Relaxed structures: Hf3Mn2Fe

Films of Hf3Mn2Fe were cut with (110) or (101) faces. Each has the bulk's composition, and bare surfaces. Indices refer to the conventional cell of the ordered crystal (P4/mmm). On the cubic axes of the simpler crystal in which Mn and Fe aren't told apart, (110) is of the type {110} and (101) is of the type {310}. The in-plane lattice was held at the bulk's, and all atoms relaxed.

The (110) surface of Hf3Mn2Fe (P4/mmm), 8.8 Å film, spin-polarized, relaxed in PBEsol:
24
Lattice="9.3534 0 0 0 4.4032 0 0 0 19.6039" pbc="T T F"
Hf 0 2.202 6.444
Hf 3.169 2.202 6.461
Hf 6.185 2.202 6.461
Mn 1.543 0 6.638
Mn 7.81 0 6.638
Fe 4.677 0 6.69
Mn 1.565 2.202 8.587
Fe 4.677 2.202 8.643
Mn 7.789 2.202 8.587
Hf 0 0 8.743
Hf 3.141 0 8.721
Hf 6.212 0 8.721
Hf 0 2.202 10.86
Hf 3.141 2.202 10.882
Hf 6.212 2.202 10.882
Mn 1.565 0 11.016
Fe 4.677 0 10.961
Mn 7.789 0 11.016
Fe 4.677 2.202 12.914
Mn 1.543 2.202 12.966
Mn 7.81 2.202 12.966
Hf 3.169 0 13.143
Hf 6.185 0 13.143
Hf 0 0 13.16

The (101) surface of Hf3Mn2Fe (P4/mmm), 11.8 Å film, spin-polarized, relaxed in PBEsol:
24
Lattice="9.858 0 0 0 3.1135 0 0 0 23.8356" pbc="T T F"
Mn 2.305 1.557 6.105
Hf 5.772 0 6.64
Hf 8.951 0 7.517
Fe 4.077 1.557 7.648
Hf 2.057 0 8.434
Mn 6.947 1.557 8.357
Mn 0.024 1.557 9.353
Hf 4.976 0 9.554
Hf 7.917 0 10.414
Fe 2.97 1.557 10.455
Hf 1.013 0 11.368
Mn 5.925 1.557 11.482
Mn 8.878 1.557 12.354
Hf 3.933 0 12.467
Hf 6.886 0 13.422
Fe 1.975 1.557 13.381
Hf 9.827 0 14.282
Mn 4.922 1.557 14.482
Hf 2.888 0 15.402
Mn 7.856 1.557 15.478
Fe 0.868 1.557 16.188
Hf 5.852 0 16.318
Hf 9.031 0 17.196
Mn 2.64 1.557 17.731
